Relaxed structures from a DFT study of gaseous Mo(cod)(CO)2; name: dicarbonyl(1,5-cyclooctadiene)molybdenum

They can include metastable forms and fragments. An ion may have rearranged or come apart. Learned potentials proposed many of the starting structures.

The neutral form of Mo(cod)(CO)2 (10 C, 12 H, 1 Mo and 2 O atoms, singlet), relaxed in ωB97X-D3(BJ):
25
pbc="F F F"
Mo -1.582 -0.245 0.478
C 1.262 1.162 0.136
C 1.429 0.289 1.398
C 0.452 -0.864 1.491
C 0.17 -1.729 0.44
C 0.852 -1.661 -0.92
C 0.071 -0.836 -1.963
C -0.684 0.36 -1.397
C -0.166 1.243 -0.407
H 1.602 2.181 0.377
H 1.932 0.813 -0.664
H 2.462 -0.102 1.451
H 1.297 0.914 2.294
H 0.199 -1.191 2.507
H -0.307 -2.686 0.701
H 0.987 -2.686 -1.3
H 1.866 -1.257 -0.792
H 0.754 -0.514 -2.773
H -0.669 -1.494 -2.453
H -1.395 0.793 -2.112
H -0.573 2.258 -0.429
C -3.224 0.711 -0.025
O -4.142 1.337 -0.349
C -1.363 1.167 1.78
O -1.23 2.037 2.529

The cation of Mo(cod)(CO)2 (10 C, 12 H, 1 Mo and 2 O atoms, charge +1, doublet), relaxed in ωB97X-D3(BJ):
25
pbc="F F F"
Mo -1.373 -0.481 0.696
C 1.122 1.377 -0.046
C 1.651 0.51 1.116
C 0.923 -0.798 1.322
C 0.558 -1.674 0.318
C 0.882 -1.475 -1.156
C -0.257 -0.808 -1.951
C -0.95 0.35 -1.25
C -0.374 1.261 -0.34
H 1.341 2.429 0.184
H 1.668 1.16 -0.974
H 2.722 0.291 0.96
H 1.602 1.078 2.056
H 0.892 -1.17 2.354
H 0.258 -2.688 0.628
H 1.093 -2.457 -1.602
H 1.811 -0.896 -1.247
H 0.114 -0.472 -2.935
H -1.03 -1.564 -2.186
H -1.876 0.673 -1.743
H -0.943 2.185 -0.192
C -3.374 0.152 0.536
O -4.431 0.542 0.454
C -1.104 0.84 2.098
O -0.928 1.634 2.901

The anion of Mo(cod)(CO)2 (10 C, 12 H, 1 Mo and 2 O atoms, charge -1, doublet), relaxed in ωB97X-D3(BJ):
25
pbc="F F F"
Mo -1.531 -0.169 0.566
C 1.299 1.147 0.133
C 1.466 0.257 1.385
C 0.417 -0.836 1.508
C 0.067 -1.715 0.423
C 0.784 -1.678 -0.926
C 0.091 -0.767 -1.964
C -0.7 0.393 -1.361
C -0.147 1.275 -0.365
H 1.685 2.154 0.366
H 1.937 0.774 -0.687
H 2.494 -0.166 1.403
H 1.385 0.893 2.282
H 0.312 -1.242 2.526
H -0.303 -2.707 0.729
H 0.843 -2.703 -1.333
H 1.832 -1.363 -0.782
H 0.837 -0.399 -2.704
H -0.626 -1.379 -2.538
H -1.388 0.849 -2.086
H -0.502 2.312 -0.405
C -3.257 0.516 -0.062
O -4.265 0.99 -0.443
C -1.433 1.313 1.827
O -1.297 2.25 2.509
